Relaxed crystal structures

Pb4SbS5 (R-3m), relaxed in r2SCAN+rVV10:
{"group": "R-3m", "cell": {"a": 4.245, "c": 49.302}, "sites": [["Sb", "3a", 0, 0, 0], ["Pb", "6c", 0, 0, 0.3981], ["Pb", "6c", 0, 0, 0.2007], ["S", "6c", 0, 0, 0.3047], ["S", "6c", 0, 0, 0.0976], ["S", "3b", 0, 0, 0.5]]}

Tl8Sb3S9 (Cm), relaxed in r2SCAN+rVV10:
{"group": "Cm", "cell": {"a": 16.184, "b": 9.527, "c": 7.322, "beta": 88.74}, "sites": [["Sb", "2a", 0, 0, 0], ["Sb", "2a", 0.3271, 0, 0.653], ["Sb", "2a", 0.6618, 0, 0.3213], ["Tl", "4b", 0.9401, 0.189, 0.4284], ["Tl", "2a", 0.4586, 0, 0.0752], ["Tl", "4b", 0.2648, 0.185, 0.1013], ["Tl", "2a", 0.7913, 0, 0.7723], ["Tl", "4b", 0.6065, 0.2043, 0.7328], ["S", "2a", 0.1305, 0, 0.8307], ["S", "4b", 0.9322, 0.194, 0.8412], ["S", "2a", 0.4629, 0, 0.4973], ["S", "4b", 0.2696, 0.2015, 0.4981], ["S", "2a", 0.7989, 0, 0.1789], ["S", "4b", 0.6008, 0.1938, 0.1523]]}

Na7Sb6S13 (R-3), relaxed in r2SCAN+rVV10:
{"group": "R-3", "cell": {"a": 14.248, "c": 9.958}, "sites": [["Na", "3a", 0, 0, 0], ["Na", "18f", 0.3048, 0.0751, -0.0023], ["Sb", "18f", 0.0579, 0.1824, 0.3248], ["S", "3b", 0, 0, 0.5], ["S", "18f", 0.3225, 0.0882, 0.5118], ["S", "18f", 0.622, 0.1639, 0.5214]]}

Na6Sb7S13 (R-3), relaxed in r2SCAN+rVV10:
{"group": "R-3", "cell": {"a": 14.658, "c": 9.626}, "sites": [["Sb", "3a", 0, 0, 0], ["Na", "18f", 0.3096, 0.0806, 0.0065], ["Sb", "18f", 0.0675, 0.1864, 0.333], ["S", "3b", 0, 0, 0.5], ["S", "18f", 0.306, 0.0807, 0.5163], ["S", "18f", 0.6291, 0.1646, 0.5001]]}

Na7Sb6S13 (R-3), relaxed in r2SCAN+rVV10:
{"group": "R-3", "cell": {"a": 14.453, "c": 9.831}, "sites": [["Na", "3a", 0, 0, 0], ["Sb", "18f", 0.2948, 0.0615, 0.0008], ["Na", "18f", 0.0464, 0.171, 0.3475], ["S", "3b", 0, 0, 0.5], ["S", "18f", 0.3249, 0.0791, 0.4997], ["S", "18f", 0.6125, 0.1465, 0.4813]]}

Na7Sb6S13 (R-3), relaxed in r2SCAN:
{"group": "R-3", "cell": {"a": 14.349, "c": 10.052}, "sites": [["Na", "3a", 0, 0, 0], ["Na", "18f", 0.3056, 0.0741, -0.0039], ["Sb", "18f", 0.0581, 0.1819, 0.3245], ["S", "3b", 0, 0, 0.5], ["S", "18f", 0.3253, 0.0906, 0.5124], ["S", "18f", 0.622, 0.1648, 0.5237]]}

Tl7Sb6S13 (R-3), relaxed in r2SCAN+rVV10:
{"group": "R-3", "cell": {"a": 14.27, "c": 11.371}, "sites": [["Tl", "3a", 0, 0, 0], ["Tl", "18f", 0.2847, 0.0745, -0.0027], ["Sb", "18f", 0.0581, 0.1829, 0.3446], ["S", "3b", 0, 0, 0.5], ["S", "18f", 0.3298, 0.0845, 0.5376], ["S", "18f", 0.6247, 0.1692, 0.56]]}

Tl7Sb6S13 (R-3), relaxed in r2SCAN:
{"group": "R-3", "cell": {"a": 14.436, "c": 11.488}, "sites": [["Tl", "3a", 0, 0, 0], ["Tl", "18f", 0.2867, 0.073, -0.0035], ["Sb", "18f", 0.0598, 0.1824, 0.3441], ["S", "3b", 0, 0, 0.5], ["S", "18f", 0.332, 0.0876, 0.5397], ["S", "18f", 0.6241, 0.1698, 0.5616]]}

Na7Sb6S13 (P-1), relaxed in r2SCAN+rVV10:
{"group": "P-1", "cell": {"a": 7.019, "b": 8.915, "c": 10.399, "alpha": 114.44, "beta": 90.54, "gamma": 82.63}, "sites": [["Na", "1a", 0, 0, 0], ["Na", "2i", 0.2277, 0.6145, 0.0739], ["Na", "2i", 0.1609, 0.0773, 0.3849], ["Na", "2i", 0.3845, 0.6982, 0.4656], ["Sb", "2i", 0.4649, 0.2406, 0.1394], ["Sb", "2i", 0.6935, 0.8624, 0.2414], ["Sb", "2i", 0.9138, 0.4774, 0.3175], ["S", "2i", 0.1552, 0.2953, 0.0203], ["S", "2i", 0.3624, 0.9074, 0.0954], ["S", "2i", 0.5795, 0.5242, 0.1959], ["S", "2i", 0.8085, 0.1233, 0.2669], ["S", "2i", 0.0092, 0.749, 0.3341], ["S", "2i", 0.2449, 0.4052, 0.4438], ["S", "1f", 0.5, 0, 0.5]]}

Na7Sb6S13 (C2/m), relaxed in r2SCAN+rVV10:
{"group": "C2/m", "cell": {"a": 13.566, "b": 3.91, "c": 22.69, "beta": 106.07}, "sites": [["Na", "2a", 0, 0, 0], ["Na", "4i", 0.1533, 0, 0.5385], ["Na", "4i", 0.2255, 0, 0.309], ["Na", "4i", 0.3862, 0, 0.8444], ["Sb", "4i", 0.0846, 0, 0.7642], ["Sb", "4i", 0.3129, 0, 0.0755], ["Sb", "4i", 0.4596, 0, 0.6096], ["S", "4i", 0.0452, 0, 0.8858], ["S", "4i", 0.111, 0, 0.6549], ["S", "4i", 0.1766, 0, 0.4199], ["S", "4i", 0.272, 0, 0.1959], ["S", "4i", 0.3395, 0, 0.9651], ["S", "4i", 0.4353, 0, 0.7233], ["S", "2d", 0.5, 0, 0.5]]}
